Relaxed structures: Pa-3 MgSe2(100) on Fd-3m Ge(100)

2 cells of MgSe2(100) on 5 of Ge(100), with [01-1] along [01-3]; the film is strained by −1.8% and −1.8% in the plane and +1.3% along its normal. The learned potential PET-MAD placed the film on the substrate, for up to three pairs of terminations. DFT then relaxed up to 6 Å on each side of the interface, with the rest of the substrate held and the rest of the film rigid, and the same atoms of each slab alone.

The interface (80 Ge, 10 H, 24 Mg and 48 Se atoms), relaxed in r2SCAN+rVV10:
162
Lattice="4.0008 8.0016 0 -8.0016 4.0008 0 0 0 56" pbc="T T F"
H -2.807 2.016 6.981
H -1.188 2.007 6.986
H -6.807 6.016 6.981
H -5.189 6.008 6.986
H -2.807 6.016 6.981
H -1.188 6.008 6.986
H 1.194 6.016 6.981
H 2.812 6.008 6.986
H -2.807 10.017 6.981
H -1.188 10.009 6.986
Ge -3.996 2.009 7.926
Ge 0.005 2.009 7.926
Ge -3.996 6.01 7.926
Ge 0.005 6.01 7.926
Ge -3.996 10.011 7.926
Ge 0.003 0.008 9.303
Ge -3.997 4.009 9.303
Ge 0.003 4.009 9.303
Ge -3.997 8.01 9.303
Ge 0.003 8.01 9.303
Ge -5.998 4.005 10.712
Ge -1.997 4.005 10.712
Ge 2.004 4.005 10.712
Ge -1.997 8.006 10.712
Ge 2.004 8.006 10.712
Ge -1.999 2.005 12.133
Ge -6 6.005 12.133
Ge -1.999 6.005 12.133
Ge 2.001 6.005 12.133
Ge -2 10.006 12.133
Ge -4.001 2 13.55
Ge 0 2 13.55
Ge -4.001 6.001 13.55
Ge 0 6.001 13.55
Ge -4.001 10.002 13.55
Ge 0 0 14.964
Ge -4.001 4.001 14.964
Ge 0 4.001 14.964
Ge -4.001 8.002 14.964
Ge 0 8.002 14.964
Ge -6.001 4.001 16.379
Ge -2 4.001 16.379
Ge 2 4.001 16.379
Ge -2 8.002 16.379
Ge 2 8.002 16.379
Ge -2 2 17.793
Ge -6.001 6.001 17.793
Ge -2 6.001 17.793
Ge 2 6.001 17.793
Ge -2 10.002 17.793
Ge -4.001 2 19.208
Ge 0 2 19.208
Ge -4.001 6.001 19.208
Ge 0 6.001 19.208
Ge -4.001 10.002 19.208
Ge 0 0 20.622
Ge -4.001 4.001 20.622
Ge 0 4.001 20.622
Ge -4.001 8.002 20.622
Ge 0 8.002 20.622
Ge -6.001 4.001 22.037
Ge -2 4.001 22.037
Ge 2 4.001 22.037
Ge -2 8.002 22.037
Ge 2 8.002 22.037
Ge -2 2 23.451
Ge -6.001 6.001 23.451
Ge -2 6.001 23.451
Ge 2 6.001 23.451
Ge -2 10.002 23.451
Ge -3.986 5.979 24.835
Ge -0.023 9.932 24.845
Ge -0.012 2.061 24.878
Ge -0.002 5.974 24.905
Ge -4 10.039 24.869
Ge -4.009 3.935 26.186
Ge -3.967 7.998 26.21
Ge -0.013 0.07 26.276
Ge -0.048 7.965 26.332
Ge -0.035 4.009 26.402
Ge -5.961 4.17 27.622
Ge -5.905 7.862 27.658
Ge 1.972 8.217 27.703
Ge -2.158 3.919 27.776
Ge -2.066 7.843 27.798
Ge 2.159 6.057 28.774
Ge -2.076 10.045 28.88
Ge -3.062 5.872 29.028
Ge -5.644 5.98 29.313
Ge -1.832 2.042 29.391
Se -3.971 10.249 30.342
Se 0.585 5.411 30.372
Se -4.509 2.446 30.769
Se -2.335 5.506 31.368
Mg -5.399 8.412 31.946
Mg -7.095 4.773 32.095
Mg -1.923 2.789 32.183
Mg 0.053 7.102 32.212
Se -1.557 9.072 32.419
Se -4.312 6.067 32.57
Se 2.29 8.256 32.587
Se 0.501 3.157 32.796
Se -3.07 3.332 34.521
Se -0.632 6.027 34.527
Se -5.115 9.327 34.511
Se -6.678 3.924 34.595
Mg -3.264 5.897 35.15
Mg 2.723 7.917 35.169
Mg -1.181 9.854 35.164
Mg 0.771 3.819 35.267
Se -3.352 8.439 35.825
Se -5.793 5.673 35.926
Se 0.179 7.74 35.949
Se -1.409 2.45 35.964
Se -4.823 2.722 37.772
Se 1.178 4.722 37.772
Se -2.401 5.436 37.775
Se 3.6 7.436 37.775
Mg -2.254 2.864 38.475
Mg -6.258 4.867 38.477
Mg -0.257 6.867 38.477
Mg -4.254 8.865 38.475
Se 0.317 3.013 39.173
Se -4.111 6.294 39.177
Se 1.89 8.295 39.177
Se -1.683 9.014 39.173
Se -3.108 3.296 41.034
Se -6.685 4.01 41.037
Se -0.683 6.01 41.037
Se -5.108 9.298 41.034
Mg 0.75 3.864 41.735
Mg -3.253 5.868 41.736
Mg 2.748 7.868 41.736
Mg -1.25 9.865 41.735
Se -1.399 2.438 42.438
Se -5.823 5.719 42.439
Se 0.178 7.719 42.439
Se -3.399 8.439 42.438
Se -4.823 2.722 44.297
Se 1.178 4.722 44.297
Se -2.401 5.436 44.3
Se 3.6 7.436 44.3
Mg -2.281 2.889 45.043
Mg -6.264 4.828 45.041
Mg -0.263 6.828 45.041
Mg -4.281 8.89 45.043
Se 0.308 2.983 45.645
Se -1.693 8.984 45.645
Se -4.139 6.304 45.651
Se 1.862 8.305 45.651
Se -3.047 3.307 47.67
Se -6.623 4.027 47.671
Se -0.622 6.027 47.671
Se -5.047 9.308 47.67
Mg 0.803 3.753 48.096
Mg -3.278 5.982 48.096
Mg 2.724 7.983 48.096
Mg -1.197 9.755 48.096
Se -1.295 2.469 49.056
Se -5.726 5.746 49.059
Se 0.276 7.746 49.059
Se -3.295 8.47 49.056

The strained slab of Pa-3 MgSe2(100) alone (24 Mg and 48 Se atoms), relaxed in r2SCAN+rVV10:
72
Lattice="4.0008 8.0016 0 -8.0016 4.0008 0 0 0 32" pbc="T T F"
Se -4.746 2.731 7.062
Se 1.257 4.732 7.06
Se -2.312 5.452 7.066
Se 3.688 7.452 7.063
Mg -2.298 2.966 8.021
Mg -6.218 4.738 8.021
Mg -0.215 6.738 8.021
Mg -4.298 8.968 8.02
Se 0.357 3.009 8.443
Se -4.07 6.294 8.447
Se 1.933 8.294 8.446
Se -1.643 9.006 8.444
Se -3.156 3.281 10.47
Se -6.72 3.972 10.472
Se -0.72 5.973 10.474
Se -5.158 9.281 10.469
Mg 0.711 3.81 11.068
Mg -3.313 5.871 11.069
Mg 2.69 7.871 11.069
Mg -1.289 9.811 11.068
Se -1.419 2.416 11.83
Se -5.855 5.706 11.835
Se 0.148 7.706 11.835
Se -3.421 8.418 11.829
Se -4.862 2.697 13.653
Se 1.139 4.697 13.653
Se -2.44 5.411 13.656
Se 3.562 7.411 13.656
Mg -2.293 2.838 14.356
Mg -6.297 4.842 14.358
Mg -0.296 6.842 14.358
Mg -4.293 8.84 14.356
Se 0.278 2.988 15.054
Se -4.15 6.269 15.058
Se 1.851 8.27 15.058
Se -1.722 8.989 15.054
Se -3.147 3.271 16.915
Se -6.724 3.985 16.918
Se -0.722 5.985 16.918
Se -5.147 9.273 16.915
Mg 0.711 3.839 17.616
Mg -3.292 5.843 17.617
Mg 2.709 7.843 17.617
Mg -1.289 9.84 17.616
Se -1.438 2.413 18.319
Se -5.862 5.694 18.32
Se 0.139 7.694 18.32
Se -3.438 8.414 18.319
Se -4.862 2.697 20.178
Se 1.139 4.697 20.178
Se -2.44 5.411 20.181
Se 3.562 7.411 20.181
Mg -2.32 2.864 20.924
Mg -6.303 4.803 20.922
Mg -0.302 6.803 20.922
Mg -4.32 8.865 20.924
Se 0.269 2.958 21.526
Se -4.178 6.279 21.532
Se 1.823 8.28 21.532
Se -1.732 8.959 21.526
Se -3.086 3.282 23.552
Se -6.662 4.002 23.552
Se -0.661 6.002 23.552
Se -5.086 9.283 23.552
Mg 0.764 3.728 23.977
Mg -3.317 5.957 23.978
Mg 2.684 7.958 23.978
Mg -1.236 9.729 23.977
Se -1.334 2.443 24.938
Se -5.764 5.721 24.94
Se 0.237 7.721 24.94
Se -3.334 8.445 24.938
